Relaxed structures from a DFT study of the midpoint of the slip by 1/6[11-2] on (111) in a random fcc Ir0.75Pt0.25 alloy

They can include metastable forms and reference structures, such as a clean host or a free molecule. Learned potentials proposed many of the starting structures, and made any amorphous part.

The alloy (54 Ir and 18 Pt atoms), relaxed in r2SCAN with the slip held at 50% of its length:
72
Lattice="8.207 -4.7383 0 0 9.4767 0 -0.6839 0.3949 13.4766" pbc="T T T"
Pt 6.169 -3.542 1.233
Pt 6.151 1.166 1.241
Ir 4.75 3.56 1.248
Ir 2.069 -1.173 1.318
Ir 4.753 -1.184 1.283
Ir 7.536 -1.179 1.279
Ir 0.717 1.227 1.305
Ir 3.401 1.193 1.29
Pt 7.553 3.523 1.257
Ir 2.054 3.559 1.311
Ir 0.708 5.88 1.29
Ir 3.399 5.933 1.259
Ir 4.796 -2.731 3.519
Ir 7.542 -2.728 3.495
Ir 0.709 -0.381 3.505
Ir 3.431 -0.401 3.494
Ir 6.165 -0.418 3.503
Ir 7.555 1.945 3.525
Ir 2.031 1.973 3.52
Pt 4.765 1.967 3.52
Ir 0.678 4.328 3.499
Ir 3.403 4.337 3.487
Pt 6.153 4.359 3.498
Pt 2.065 6.706 3.507
Pt 7.557 -4.316 5.741
Ir 3.421 -1.956 5.745
Ir 6.148 -1.951 5.714
Ir 2.086 0.406 5.702
Ir 7.531 0.383 5.712
Ir 0.71 2.778 5.713
Ir 2.021 5.126 5.749
Ir 0.699 7.479 5.714
Ir 4.78 0.351 5.761
Pt 6.151 2.728 5.753
Ir 3.382 2.76 5.75
Pt 4.75 5.149 5.753
Ir 3.443 1.199 7.949
Ir 2.074 3.56 7.908
Pt 2.061 -1.164 7.956
Ir 4.792 -1.194 7.958
Pt 7.524 -1.198 7.955
Ir 0.692 1.209 7.975
Ir 6.144 1.161 7.998
Ir 4.761 3.541 7.996
Pt 7.505 3.553 7.984
Ir 0.689 5.929 7.957
Ir 3.406 5.93 7.977
Ir 6.129 5.926 7.999
Ir 7.492 -2.785 10.202
Ir 4.8 -2.745 10.197
Ir 3.44 -0.423 10.199
Ir 6.118 -0.389 10.203
Pt 2.049 1.957 10.184
Ir 4.807 1.952 10.198
Ir 7.503 1.98 10.195
Ir 6.165 4.339 10.21
Pt 0.671 4.361 10.208
Pt 3.434 4.356 10.195
Ir 2.058 6.738 10.188
Ir 0.684 9.063 10.176
Pt 7.505 -4.301 12.434
Ir 6.155 -1.933 12.391
Ir 4.797 0.386 12.374
Ir 7.501 0.381 12.443
Ir 6.122 2.746 12.371
Ir 3.437 2.776 12.446
Ir 2.06 5.115 12.447
Ir 4.776 5.12 12.415
Pt 0.67 7.475 12.449
Ir 3.454 7.471 12.421
Pt 2.058 0.4 12.458
Ir 0.686 2.803 12.466

The alloy (54 Ir and 18 Pt atoms), relaxed in r2SCAN with the slip held at 50% of its length:
72
Lattice="8.207 -4.7383 0 0 9.4767 0 0 -0.7897 13.4747" pbc="T T T"
Ir 4.084 0.801 1.149
Ir 5.419 3.17 1.138
Ir 4.08 5.538 1.131
Pt 6.821 -3.958 1.191
Ir 2.77 -1.569 1.22
Ir 5.442 -1.572 1.176
Ir 1.406 0.817 1.18
Pt 6.849 0.778 1.182
Ir 0.012 3.156 1.162
Ir 2.74 3.158 1.174
Ir 1.395 5.496 1.164
Pt 0.037 7.887 1.17
Ir 4.111 -1.586 3.508
Ir 6.846 -1.588 3.492
Ir 0.024 0.817 3.492
Ir 2.7 0.77 3.515
Pt 5.448 0.794 3.493
Ir 1.367 3.144 3.494
Ir 4.073 3.149 3.49
Pt 6.836 3.188 3.453
Ir 0.044 5.515 3.527
Pt 2.758 5.524 3.486
Ir 5.478 5.553 3.521
Ir 1.399 7.89 3.513
Ir 6.832 -3.128 5.696
Ir 2.763 -0.769 5.698
Ir 1.393 1.601 5.7
Ir 4.068 1.57 5.727
Ir 0.008 3.94 5.703
Pt 5.443 3.952 5.736
Ir 1.385 6.291 5.702
Ir 4.105 6.336 5.732
Pt 0.024 8.713 5.731
Ir 5.464 -0.827 5.769
Pt 6.832 1.536 5.75
Ir 2.713 3.94 5.76
Ir 5.472 -2.377 7.947
Ir 4.132 0.02 7.932
Pt 0.001 2.352 7.939
Ir 2.758 2.373 7.904
Ir 1.373 4.741 7.94
Ir 1.379 0.023 7.954
Ir 6.83 -0.032 7.996
Ir 5.447 2.362 7.977
Pt 8.194 2.367 7.968
Ir 6.808 4.74 7.99
Ir 4.086 4.751 7.966
Pt 2.742 7.132 7.952
Ir 8.176 -3.97 10.181
Ir 4.128 -1.605 10.201
Ir 6.804 -1.571 10.199
Pt 2.729 0.777 10.169
Ir 5.493 0.768 10.187
Ir 8.183 0.792 10.189
Pt 1.352 3.176 10.208
Pt 4.124 3.17 10.194
Ir 6.842 3.15 10.198
Ir 2.746 5.547 10.186
Ir 5.492 5.553 10.181
Ir 1.358 7.877 10.176
Ir 6.829 -3.103 12.394
Pt 2.749 -0.798 12.422
Ir 5.477 -0.792 12.403
Ir 8.188 -0.8 12.431
Ir 4.118 1.583 12.443
Ir 6.793 1.582 12.385
Ir 2.753 3.923 12.446
Ir 5.462 3.956 12.42
Pt 8.192 3.981 12.388
Pt 1.378 6.28 12.407
Ir 4.138 6.281 12.423
Ir 1.351 1.605 12.454

The alloy (54 Ir and 18 Pt atoms), relaxed in r2SCAN with the slip held at 50% of its length:
72
Lattice="8.207 -4.7383 0 0 9.4767 0 0.6839 0.3949 13.4735" pbc="T T T"
Ir 4.09 0.793 1.142
Pt 6.833 0.771 1.15
Ir 5.423 3.168 1.12
Ir 4.089 5.524 1.148
Pt 6.824 5.553 1.15
Ir 5.44 -1.57 1.173
Ir 8.228 -1.579 1.159
Ir 1.41 0.831 1.213
Pt 8.218 3.146 1.165
Ir 2.753 3.153 1.186
Ir 1.396 5.483 1.156
Ir 2.763 7.904 1.193
Ir 8.213 -3.136 3.377
Ir 4.099 -0.789 3.377
Ir 6.842 -0.824 3.396
Ir 8.251 1.534 3.398
Ir 2.722 1.579 3.411
Pt 5.49 1.588 3.415
Ir 1.351 3.933 3.37
Ir 4.088 3.95 3.389
Pt 6.854 3.969 3.398
Pt 2.749 6.321 3.41
Ir 5.468 6.356 3.381
Ir 1.372 8.69 3.39
Ir 4.775 -1.963 5.706
Ir 7.53 -1.929 5.709
Pt 0.689 0.41 5.711
Ir 3.44 0.402 5.698
Pt 7.513 2.712 5.711
Ir 2.077 2.778 5.7
Ir 4.76 2.76 5.729
Ir 0.698 5.117 5.706
Pt 6.121 5.158 5.721
Ir 2.083 7.484 5.731
Ir 6.149 0.354 5.755
Ir 3.401 5.132 5.751
Ir 6.157 -1.197 7.934
Ir 4.809 1.203 7.923
Pt 0.685 3.535 7.94
Ir 3.44 3.557 7.899
Ir 2.048 5.922 7.923
Ir 7.496 -3.555 7.988
Pt 3.436 -1.156 7.953
Ir 2.06 1.209 7.958
Ir 7.509 1.158 7.967
Ir 6.133 3.542 7.958
Ir 4.771 5.937 7.955
Pt 0.677 8.296 7.965
Ir 6.175 -2.745 10.167
Ir 2.042 -0.409 10.166
Ir 4.817 -0.421 10.179
Ir 7.491 -0.39 10.193
Ir 0.654 1.95 10.175
Pt 3.417 1.959 10.176
Ir 6.177 1.952 10.165
Ir 7.522 4.335 10.178
Pt 2.037 4.365 10.192
Pt 4.804 4.355 10.175
Ir 0.658 6.719 10.164
Ir 3.426 6.733 10.173
Ir 4.823 -2.002 12.413
Ir 7.512 -1.92 12.395
Pt 0.678 0.418 12.391
Pt 3.428 0.38 12.421
Ir 6.159 0.397 12.38
Ir 2.037 2.794 12.448
Ir 4.797 2.774 12.434
Ir 7.477 2.764 12.375
Ir 0.669 5.123 12.408
Ir 3.439 5.115 12.438
Ir 6.142 5.137 12.409
Pt 2.062 7.456 12.402

The alloy (54 Ir and 18 Pt atoms), relaxed in r2SCAN with the slip held at 50% of its length:
72
Lattice="8.207 -4.7383 0 0 9.4767 0 -0.6839 0.3949 13.4762" pbc="T T T"
Ir 4.084 0.794 1.142
Pt 6.844 0.778 1.138
Ir 5.426 3.176 1.123
Ir 4.096 5.524 1.131
Pt 0.026 7.883 1.149
Pt 6.822 -3.919 1.152
Ir 2.764 -1.572 1.175
Ir 5.438 -1.568 1.166
Ir 1.396 0.828 1.191
Ir 2.745 3.149 1.174
Ir 0.011 3.151 1.15
Ir 1.4 5.478 1.153
Ir 5.472 -3.126 3.399
Ir 1.396 -0.776 3.38
Ir 4.102 -0.779 3.376
Ir 6.845 -0.813 3.4
Ir 0.012 1.607 3.383
Ir 2.708 1.586 3.402
Pt 5.463 1.569 3.376
Ir 1.352 3.93 3.371
Ir 4.077 3.944 3.381
Pt 6.847 3.947 3.377
Ir 0.053 6.288 3.387
Pt 2.759 6.317 3.378
Ir 6.846 -2.354 5.585
Ir 4.088 -2.341 5.643
Ir 5.465 -0.053 5.636
Pt 0.032 0.035 5.632
Ir 2.771 0.019 5.563
Ir 4.093 2.346 5.616
Pt 6.823 2.329 5.644
Ir 1.397 2.396 5.606
Ir 0.011 4.728 5.564
Ir 2.7 4.738 5.628
Pt 5.43 4.754 5.647
Ir 1.372 7.081 5.584
Pt 2.064 -1.168 7.904
Ir 4.789 -1.186 7.944
Pt 7.534 -1.192 7.912
Ir 3.42 1.21 7.934
Ir 2.082 3.55 7.896
Pt 7.511 3.557 7.947
Ir 0.686 5.927 7.91
Ir 3.423 5.91 7.934
Ir 0.691 1.222 7.961
Ir 6.124 1.159 7.986
Ir 4.764 3.533 7.972
Ir 6.132 5.929 7.972
Ir 7.501 1.982 10.144
Ir 7.492 -2.782 10.162
Ir 4.813 -2.749 10.164
Ir 3.45 -0.431 10.161
Ir 6.125 -0.389 10.202
Ir 4.812 1.949 10.165
Pt 2.043 1.958 10.174
Ir 6.155 4.344 10.189
Pt 0.661 4.367 10.181
Pt 3.431 4.356 10.179
Ir 2.061 6.73 10.156
Ir 0.677 9.068 10.153
Pt 7.513 -4.319 12.382
Ir 6.144 -1.924 12.38
Pt 2.067 0.379 12.41
Ir 4.789 0.394 12.371
Ir 7.512 0.386 12.403
Ir 0.672 2.794 12.433
Ir 3.434 2.776 12.427
Ir 6.11 2.762 12.357
Ir 2.066 5.117 12.424
Ir 4.771 5.136 12.404
Pt 0.692 7.458 12.379
Ir 3.45 7.477 12.398

The alloy (54 Ir and 18 Pt atoms), relaxed in r2SCAN with the slip held at 50% of its length:
72
Lattice="8.207 -4.7383 0 0 9.4767 0 0 -0.7897 13.4756" pbc="T T T"
Pt 6.82 -3.917 1.131
Ir 5.441 -1.567 1.149
Ir 4.087 0.793 1.139
Pt 6.845 0.78 1.132
Ir 2.746 3.149 1.149
Ir 0.017 3.154 1.136
Ir 5.43 3.178 1.103
Ir 1.399 5.481 1.139
Ir 4.096 5.528 1.118
Ir 2.761 -1.579 1.173
Ir 1.393 0.822 1.17
Pt 0.019 7.881 1.153
Ir 5.474 -3.126 3.387
Ir 1.4 -0.777 3.381
Ir 4.107 -0.787 3.369
Ir 6.846 -0.81 3.394
Ir 0.018 1.619 3.364
Ir 2.71 1.579 3.387
Pt 5.454 1.567 3.377
Ir 1.358 3.93 3.363
Ir 4.081 3.94 3.354
Pt 6.842 3.957 3.367
Ir 0.048 6.29 3.401
Pt 2.75 6.313 3.374
Ir 4.1 -2.354 5.614
Ir 6.831 -2.345 5.59
Ir 5.456 -0.053 5.641
Pt 0.035 0.034 5.603
Ir 2.759 0.007 5.582
Pt 6.84 2.335 5.624
Ir 1.393 2.394 5.581
Ir 4.074 2.352 5.608
Ir 0.011 4.732 5.57
Ir 2.708 4.735 5.622
Pt 5.439 4.753 5.61
Ir 1.383 7.086 5.601
Ir 6.81 -3.946 7.848
Ir 5.465 -1.575 7.821
Pt 8.198 -1.596 7.821
Ir 1.376 0.817 7.82
Ir 4.131 0.816 7.807
Ir 2.765 3.161 7.767
Ir 5.453 3.17 7.836
Ir 1.368 5.514 7.839
Pt 2.746 -1.566 7.861
Ir 6.826 0.779 7.85
Pt 8.195 3.148 7.875
Ir 4.095 5.515 7.866
Ir 8.174 -3.98 10.124
Pt 2.727 0.777 10.139
Ir 8.189 0.809 10.137
Pt 4.125 3.174 10.143
Ir 2.742 5.571 10.147
Ir 4.13 -1.601 10.191
Ir 6.8 -1.589 10.189
Ir 5.5 0.756 10.168
Ir 6.842 3.142 10.19
Pt 1.354 3.191 10.153
Ir 5.489 5.533 10.161
Ir 1.357 7.882 10.187
Ir 6.83 -3.101 12.367
Pt 2.75 -0.801 12.419
Ir 5.478 -0.784 12.368
Ir 8.193 -0.806 12.388
Ir 1.359 1.612 12.421
Ir 4.117 1.584 12.419
Ir 6.794 1.581 12.355
Ir 2.754 3.923 12.403
Ir 5.452 3.958 12.383
Pt 8.194 3.975 12.376
Pt 1.375 6.262 12.387
Ir 4.132 6.294 12.391

The alloy (54 Ir and 18 Pt atoms), relaxed in r2SCAN with the slip held at 50% of its length:
72
Lattice="8.207 -4.7383 0 0 9.4767 0 0.6839 0.3949 13.4782" pbc="T T T"
Ir 5.436 -1.58 1.133
Ir 8.211 -1.588 1.13
Ir 4.086 0.794 1.147
Pt 6.849 0.782 1.134
Ir 2.744 3.148 1.145
Ir 5.424 3.17 1.092
Pt 8.237 3.157 1.13
Ir 1.395 5.487 1.13
Ir 4.092 5.527 1.112
Pt 6.829 5.553 1.116
Ir 1.397 0.824 1.171
Ir 2.767 7.904 1.158
Ir 1.356 3.931 3.346
Ir 4.081 3.945 3.347
Ir 8.227 -3.124 3.36
Ir 4.111 -0.79 3.356
Ir 6.85 -0.811 3.379
Ir 2.712 1.58 3.382
Pt 5.456 1.572 3.365
Ir 8.25 1.551 3.391
Pt 6.841 3.959 3.351
Pt 2.745 6.312 3.359
Ir 5.476 6.352 3.368
Ir 1.395 8.696 3.363
Ir 6.825 -2.346 5.569
Ir 2.766 0.013 5.572
Ir 5.458 -0.042 5.63
Ir 8.218 -0.005 5.583
Pt 6.827 2.333 5.615
Ir 1.394 2.388 5.571
Ir 4.07 2.359 5.607
Ir 2.71 4.733 5.619
Pt 5.441 4.748 5.608
Pt 8.239 4.766 5.608
Ir 1.386 7.085 5.577
Ir 4.11 7.12 5.604
Ir 5.479 -1.579 7.824
Pt 8.204 -1.594 7.8
Ir 1.384 0.82 7.831
Ir 4.136 0.809 7.822
Ir 2.748 3.161 7.764
Pt 8.185 3.152 7.83
Ir 1.376 5.528 7.823
Ir 4.092 5.531 7.843
Pt 2.74 7.915 7.808
Ir 6.835 0.765 7.854
Ir 5.439 3.151 7.863
Ir 6.809 5.53 7.851
Ir 8.166 -3.182 10.025
Ir 2.745 6.339 10.036
Ir 5.473 6.342 10.032
Ir 1.353 8.668 10.024
Ir 4.118 -0.831 10.055
Ir 6.809 -0.774 10.06
Pt 2.728 1.561 10.059
Ir 5.493 1.556 10.052
Ir 8.2 1.591 10.058
Ir 6.859 3.946 10.076
Pt 1.352 3.965 10.089
Pt 4.132 3.962 10.086
Pt 0.66 0.421 12.328
Ir 4.834 -1.999 12.391
Ir 7.519 -1.922 12.36
Pt 3.432 0.381 12.403
Ir 6.179 0.391 12.367
Ir 2.047 2.803 12.444
Ir 4.792 2.765 12.417
Ir 7.483 2.763 12.354
Ir 0.673 5.135 12.407
Ir 3.426 5.119 12.399
Ir 6.123 5.119 12.36
Pt 2.053 7.462 12.353

The alloy (54 Ir and 18 Pt atoms), relaxed in r2SCAN with the slip held at 50% of its length:
72
Lattice="8.2069 -4.7383 0 0 9.4765 0 -0.6839 0.3949 13.4773" pbc="T T T"
Ir 0.72 1.184 1.205
Pt 6.177 -3.559 1.277
Ir 2.05 -1.174 1.308
Ir 4.794 -1.148 1.273
Ir 7.554 -1.128 1.307
Ir 3.412 1.17 1.307
Ir 6.154 1.165 1.307
Ir 2.019 3.545 1.253
Pt 4.792 3.516 1.256
Ir 7.559 3.559 1.295
Ir 0.656 5.943 1.277
Pt 3.417 5.929 1.259
Pt 7.511 -2.752 3.508
Ir 3.45 -0.428 3.484
Ir 6.165 -0.396 3.478
Ir 7.515 1.944 3.507
Pt 2.074 1.987 3.509
Ir 4.827 1.974 3.482
Ir 6.122 4.326 3.53
Ir 0.694 4.372 3.483
Ir 3.428 4.373 3.509
Ir 2.047 6.715 3.514
Pt 0.674 9.074 3.512
Ir 4.752 6.72 3.553
Ir 6.156 -2.004 5.715
Pt 4.803 0.379 5.7
Ir 7.509 0.393 5.711
Ir 0.671 2.745 5.746
Pt 3.438 2.775 5.74
Ir 6.184 2.785 5.734
Pt 2.033 5.137 5.747
Ir 4.818 5.155 5.743
Ir 0.66 7.506 5.744
Ir 3.389 7.49 5.716
Ir 2.02 0.36 5.755
Ir 7.514 5.129 5.767
Ir 6.179 1.233 7.932
Pt 4.772 -1.206 7.96
Pt 7.543 -1.175 7.954
Ir 0.679 1.17 7.967
Pt 3.398 1.18 7.979
Ir 2.052 3.558 8.012
Ir 4.808 3.591 7.963
Ir 7.522 3.573 7.96
Ir 0.697 5.938 7.953
Ir 3.417 5.911 7.988
Ir 6.162 5.895 7.974
Ir 2.01 8.264 7.959
Ir 7.539 -2.801 10.18
Ir 0.681 -0.38 10.193
Ir 3.388 -0.425 10.209
Pt 6.16 -0.405 10.208
Ir 2.004 1.992 10.199
Pt 4.766 1.98 10.194
Pt 7.557 1.985 10.168
Ir 0.717 4.346 10.218
Ir 3.404 4.359 10.197
Ir 6.148 4.383 10.185
Ir 2.081 6.718 10.202
Ir 4.77 6.672 10.191
Ir 3.429 -1.977 12.4
Pt 6.161 -1.978 12.447
Pt 2.051 0.399 12.442
Ir 0.692 2.774 12.405
Ir 3.396 2.77 12.41
Ir 2.041 5.12 12.399
Ir 4.76 5.124 12.376
Ir 7.528 5.127 12.413
Ir 0.704 7.488 12.436
Ir 4.79 0.384 12.46
Ir 7.539 0.404 12.451
Pt 6.139 2.778 12.469

The alloy (54 Ir and 18 Pt atoms), relaxed in r2SCAN with the slip held at 50% of its length:
72
Lattice="8.2069 -4.7383 0 0 9.4765 0 0 -0.7897 13.4769" pbc="T T T"
Ir 1.395 0.796 1.127
Pt 6.847 -3.953 1.177
Ir 2.741 -1.558 1.161
Ir 5.462 -1.535 1.167
Ir 4.115 0.782 1.156
Ir 6.863 0.773 1.191
Pt 5.471 3.127 1.198
Ir 0.033 3.177 1.187
Ir 2.708 3.155 1.161
Ir 1.338 5.548 1.169
Pt 4.085 5.536 1.183
Ir 0.041 7.894 1.171
Pt 8.2 -3.94 3.487
Ir 4.134 -1.606 3.48
Ir 6.845 -1.581 3.461
Pt 2.768 0.812 3.479
Ir 5.51 0.788 3.461
Ir 8.192 0.764 3.522
Ir 6.809 3.143 3.527
Ir 1.363 3.184 3.478
Ir 4.113 3.195 3.488
Ir 2.73 5.512 3.521
Pt 1.369 7.892 3.493
Ir 5.436 5.53 3.562
Ir 6.848 -3.188 5.704
Pt 5.486 -0.809 5.696
Ir 8.195 -0.778 5.701
Ir 1.351 1.555 5.728
Pt 4.117 1.582 5.73
Ir 6.865 1.605 5.727
Pt 2.718 3.94 5.743
Ir 5.497 3.98 5.732
Ir 1.346 6.32 5.741
Ir 4.071 6.316 5.703
Ir 2.707 -0.829 5.751
Ir 8.203 3.939 5.768
Ir 6.862 0.044 7.912
Pt 0.018 2.382 7.942
Ir 5.496 2.407 7.945
Ir 8.205 2.384 7.949
Pt 5.454 -2.395 7.958
Ir 1.362 -0.004 7.954
Pt 4.086 -0.009 7.97
Ir 2.738 2.375 7.997
Ir 4.104 4.724 7.968
Ir 6.852 4.714 7.956
Ir 1.374 4.753 7.956
Ir 2.69 7.08 7.951
Ir 4.07 -1.612 10.209
Pt 6.841 -1.574 10.198
Ir 0.012 0.754 10.192
Ir 2.691 0.811 10.184
Pt 5.442 0.799 10.19
Ir 1.411 3.155 10.21
Ir 4.091 3.167 10.194
Ir 6.833 3.2 10.174
Pt 0.034 5.538 10.172
Ir 2.77 5.527 10.189
Ir 5.45 5.486 10.176
Ir 1.364 7.91 10.175
Pt 6.832 -3.163 12.414
Pt 2.741 -0.779 12.396
Ir 1.356 1.592 12.416
Ir 4.068 1.603 12.427
Pt 6.848 1.586 12.432
Ir 2.722 3.941 12.414
Ir 5.45 3.951 12.36
Ir 1.398 6.298 12.444
Ir 4.103 6.313 12.397
Ir 0.017 8.67 12.405
Ir 5.463 -0.792 12.453
Ir 0.026 3.932 12.454

The alloy (54 Ir and 18 Pt atoms), relaxed in r2SCAN with the slip held at 50% of its length:
72
Lattice="8.2069 -4.7383 0 0 9.4765 0 0.6839 0.3949 13.4776" pbc="T T T"
Ir 1.384 0.797 1.121
Pt 4.087 5.545 1.137
Ir 5.476 -1.542 1.185
Ir 8.242 -1.542 1.175
Ir 4.108 0.767 1.164
Ir 6.868 0.762 1.185
Pt 5.459 3.135 1.161
Ir 2.7 3.16 1.151
Ir 8.245 3.158 1.165
Pt 6.852 5.515 1.167
Ir 1.349 5.551 1.165
Ir 2.742 7.911 1.168
Ir 5.496 1.56 3.34
Pt 8.215 -3.138 3.413
Ir 4.127 -0.824 3.388
Ir 6.828 -0.788 3.352
Ir 8.189 1.55 3.402
Pt 2.784 1.611 3.416
Ir 6.801 3.923 3.433
Ir 1.363 3.981 3.389
Ir 4.121 3.986 3.355
Ir 2.736 6.319 3.364
Ir 5.438 6.319 3.43
Pt 1.368 8.672 3.402
Ir 4.78 -1.976 5.712
Ir 7.542 -2 5.726
Ir 3.393 0.357 5.729
Pt 6.167 0.367 5.676
Ir 2.021 2.738 5.723
Pt 4.776 2.765 5.67
Ir 7.552 2.777 5.724
Ir 0.675 5.139 5.709
Pt 3.39 5.138 5.703
Ir 6.183 5.159 5.735
Ir 2.04 7.514 5.738
Ir 0.677 0.394 5.778
Ir 3.375 -1.213 7.938
Ir 7.547 1.23 7.918
Pt 0.713 3.57 7.945
Ir 6.175 3.586 7.942
Ir 2.062 5.941 7.939
Ir 0.673 8.304 7.938
Ir 7.522 -3.582 7.953
Pt 6.14 -1.202 7.955
Ir 2.043 1.177 7.952
Pt 4.774 1.185 7.953
Ir 3.434 3.558 7.98
Ir 4.784 5.902 7.96
Ir 6.134 -2.805 10.169
Ir 2.053 -0.379 10.162
Ir 4.752 -0.428 10.196
Pt 7.519 -0.394 10.193
Ir 0.698 1.939 10.176
Ir 3.373 1.992 10.171
Pt 6.126 1.987 10.181
Ir 2.091 4.338 10.199
Ir 4.775 4.352 10.173
Ir 7.523 4.389 10.165
Pt 0.72 6.722 10.165
Ir 3.453 6.707 10.167
Ir 4.788 -1.973 12.394
Pt 7.517 -1.984 12.419
Ir 0.696 0.379 12.387
Pt 3.429 0.4 12.4
Ir 2.045 2.78 12.418
Ir 4.743 2.784 12.413
Pt 7.534 2.761 12.424
Ir 0.71 5.129 12.447
Ir 3.401 5.129 12.391
Ir 6.132 5.12 12.352
Ir 2.087 7.495 12.428
Ir 6.15 0.396 12.451

The alloy (54 Ir and 18 Pt atoms), relaxed in r2SCAN with the slip held at 50% of its length:
72
Lattice="8.2069 -4.7383 0 0 9.4765 0 -0.6839 0.3949 13.4761" pbc="T T T"
Ir 1.392 0.802 1.111
Ir 2.705 3.161 1.139
Pt 4.086 5.546 1.148
Pt 6.853 -3.956 1.166
Ir 2.737 -1.568 1.165
Ir 5.467 -1.543 1.177
Ir 4.117 0.77 1.154
Ir 6.86 0.754 1.174
Pt 5.463 3.136 1.161
Ir 0.032 3.2 1.157
Ir 1.348 5.549 1.15
Ir 0.037 7.892 1.157
Ir 4.123 -0.814 3.38
Ir 6.841 -0.785 3.359
Pt 0.005 1.595 3.383
Pt 2.774 1.593 3.386
Ir 5.513 1.566 3.354
Ir 6.808 3.932 3.422
Ir 1.367 3.976 3.369
Ir 4.12 3.969 3.37
Ir -0.019 6.294 3.393
Ir 2.729 6.319 3.385
Ir 5.436 6.329 3.427
Pt 1.357 8.673 3.376
Ir 6.833 -2.398 5.581
Ir 2.694 -0.038 5.615
Pt 5.463 0.002 5.609
Pt 4.112 2.392 5.629
Ir 6.887 2.386 5.594
Ir -0.006 4.742 5.576
Pt 2.716 4.738 5.627
Ir 5.507 4.755 5.618
Ir 1.363 7.108 5.616
Ir 4.094 7.085 5.586
Ir -0.002 9.466 5.646
Ir 1.327 2.35 5.662
Pt 4.776 -1.208 7.93
Pt 7.555 -1.177 7.903
Pt 3.415 1.162 7.929
Ir 6.186 1.238 7.903
Ir 7.519 3.568 7.936
Ir 0.692 5.943 7.924
Ir 6.146 5.901 7.948
Ir 2.003 8.267 7.944
Ir 0.663 1.176 7.957
Ir 2.072 3.548 7.97
Ir 4.807 3.6 7.954
Ir 3.405 5.913 7.966
Ir 0.688 -0.389 10.148
Ir 7.538 -2.797 10.157
Ir 3.384 -0.419 10.203
Pt 6.145 -0.391 10.182
Ir 2.005 1.991 10.174
Pt 4.75 1.988 10.168
Pt 7.554 1.977 10.157
Ir 0.723 4.333 10.182
Ir 3.41 4.357 10.168
Ir 6.16 4.383 10.154
Ir 2.088 6.708 10.164
Ir 4.77 6.679 10.155
Ir 4.771 5.123 12.345
Pt 6.151 -1.983 12.404
Pt 2.054 0.398 12.392
Ir 4.777 0.398 12.443
Ir 7.546 0.391 12.429
Ir 0.669 2.783 12.401
Ir 3.375 2.782 12.397
Pt 6.166 2.767 12.412
Ir 2.039 5.126 12.376
Ir 7.538 5.121 12.376
Ir 0.722 7.493 12.411
Ir 3.424 7.493 12.382

The alloy (54 Ir and 18 Pt atoms), relaxed in r2SCAN with the slip held at 50% of its length:
72
Lattice="8.2069 -4.7383 0 0 9.4765 0 0 -0.7897 13.4757" pbc="T T T"
Ir 1.391 0.802 1.103
Ir 4.117 0.774 1.144
Ir 2.709 3.159 1.116
Pt 4.088 5.544 1.14
Ir 1.349 5.551 1.131
Ir 0.036 7.888 1.148
Pt 6.852 -3.962 1.156
Ir 2.739 -1.567 1.151
Ir 5.466 -1.541 1.161
Ir 6.856 0.758 1.155
Pt 5.462 3.136 1.153
Ir 0.034 3.2 1.156
Ir 5.509 1.573 3.347
Ir 5.445 -3.148 3.423
Pt 8.205 -3.147 3.381
Pt 1.356 -0.808 3.377
Ir 4.124 -0.817 3.369
Ir 6.845 -0.791 3.358
Ir 8.191 1.547 3.38
Pt 2.761 1.593 3.374
Ir 6.813 3.928 3.41
Ir 1.368 3.975 3.353
Ir 4.119 3.985 3.367
Ir 2.73 6.327 3.374
Ir 8.195 -4.75 5.645
Ir 4.085 -2.379 5.603
Ir 6.843 -2.4 5.597
Ir 2.701 -0.04 5.622
Pt 5.485 -0.008 5.574
Ir 8.196 -0.004 5.58
Ir 1.353 2.346 5.636
Pt 4.116 2.388 5.591
Ir 6.861 2.392 5.595
Pt 2.72 4.749 5.588
Ir 5.502 4.758 5.621
Ir 1.345 7.107 5.61
Ir 2.696 -1.58 7.818
Ir 1.349 0.795 7.843
Pt 4.076 0.781 7.841
Ir 6.869 0.824 7.784
Pt 0.026 3.171 7.844
Ir 5.481 3.165 7.824
Ir 4.106 5.512 7.844
Ir 1.385 5.551 7.802
Ir 0.009 7.901 7.832
Ir 6.844 -3.98 7.851
Pt 5.452 -1.607 7.857
Ir 2.741 3.185 7.858
Pt 5.449 0.797 10.142
Ir 6.834 3.204 10.129
Pt 0.035 5.541 10.116
Ir 5.441 5.516 10.14
Ir 1.356 7.911 10.149
Ir 4.057 -1.602 10.181
Pt 6.84 -1.582 10.191
Ir 0.025 0.776 10.16
Ir 2.69 0.785 10.182
Ir 1.418 3.142 10.2
Ir 4.102 3.156 10.156
Ir 2.762 5.515 10.164
Ir 5.452 3.939 12.332
Pt 6.834 -3.176 12.413
Pt 2.741 -0.793 12.39
Ir 5.458 -0.794 12.43
Ir 1.357 1.6 12.392
Ir 4.068 1.603 12.381
Pt 6.853 1.577 12.39
Ir 0.024 3.94 12.425
Ir 2.725 3.952 12.37
Ir 1.393 6.314 12.397
Ir 4.104 6.312 12.378
Ir 0.015 8.678 12.37
